Relaxed crystal structures

Ba2RhTaO6 (P4/mmm), relaxed in r2SCAN:
{"group": "P4/mmm", "cell": {"a": 4.09, "c": 8.021}, "sites": [["Ba", "2h", 0.5, 0.5, 0.2248], ["Rh", "1a", 0, 0, 0], ["Ta", "1b", 0, 0, 0.5], ["O", "2f", 0, 0.5, 0], ["O", "2e", 0, 0.5, 0.5], ["O", "2g", 0, 0, 0.2579]]}

Ba2RhTaO6 (P-3m1), relaxed in r2SCAN:
{"group": "P-3m1", "cell": {"a": 5.812, "c": 5.16}, "sites": [["Ba", "2d", "1/3", "2/3", 0.8015], ["Rh", "1a", 0, 0, 0], ["Ta", "1b", 0, 0, 0.5], ["O", "6i", 0.1557, 0.8443, 0.2574]]}
